Relaxed structures from a DFT study of Ruddlesden-Popper Sr4Ti3O10; (001) film at -1% biaxial strain

They can include metastable forms, forms that only their symmetry keeps from distorting, and reference structures, such as a clean host or a free molecule. Many lattices were held, and may come from another functional. Learned potentials proposed many of the starting structures, and made any amorphous part.

A crystal, started in the Ruddlesden–Popper n = 3 structure (Sr4Ti3O10), loosely relaxed in PBEsol while clamped as a (001) film:
{"group": "I4/mmm", "cell": {"a": 3.848, "c": 28.19}, "sites": [["O", "4c", 0, 0.5, 0], ["O", "4e", 0, 0, 0.2904], ["O", "4e", 0, 0, 0.4305], ["O", "8g", 0, 0.5, 0.139], ["Sr", "4e", 0, 0, 0.0686], ["Sr", "4e", 0, 0, 0.2028], ["Ti", "2b", 0, 0, 0.5], ["Ti", "4e", 0, 0, 0.3598]]}

A crystal, started in the Ruddlesden–Popper n = 3 structure (Sr4Ti3O10), relaxed in PBEsol while clamped as a (001) film:
{"group": "Cmce", "cell": {"a": 28.226, "b": 5.441, "c": 5.441}, "sites": [["O", "8d", 0.0695, 0, 0.5], ["O", "8d", 0.2095, 0, 0.5], ["O", "8f", 0, 0.2206, 0.2206], ["O", "16g", 0.1391, 0.2419, 0.7581], ["Sr", "8d", 0.0691, 0, 0], ["Sr", "8d", 0.2029, 0, 0], ["Ti", "4b", 0, 0, 0.5], ["Ti", "8d", 0.1402, 0, 0.5]]}

A crystal, started in the Ruddlesden–Popper n = 3 structure (Sr4Ti3O10), relaxed in r2SCAN+rVV10 while clamped as a (001) film:
{"group": "Cmce", "cell": {"a": 28.283, "b": 5.451, "c": 5.451}, "sites": [["O", "8d", 0.0694, 0, 0.5], ["O", "8d", 0.2093, 0, 0.5], ["O", "8f", 0, 0.2269, 0.2269], ["O", "16g", 0.1389, 0.2453, 0.7547], ["Sr", "8d", 0.069, 0, 0], ["Sr", "8d", 0.2029, 0, 0], ["Ti", "4b", 0, 0, 0.5], ["Ti", "8d", 0.14, 0, 0.5]]}

A crystal, started in the Ruddlesden–Popper n = 3 structure (Sr4Ti3O10), relaxed in LDA while clamped as a (001) film:
{"group": "Cmce", "cell": {"a": 27.979, "b": 5.389, "c": 5.389}, "sites": [["O", "8d", 0.0695, 0, 0.5], ["O", "8d", 0.2097, 0, 0.5], ["O", "8f", 0, 0.217, 0.217], ["O", "16g", 0.139, 0.2399, 0.7601], ["Sr", "8d", 0.0693, 0, 0], ["Sr", "8d", 0.203, 0, 0], ["Ti", "4b", 0, 0, 0.5], ["Ti", "8d", 0.1402, 0, 0.5]]}
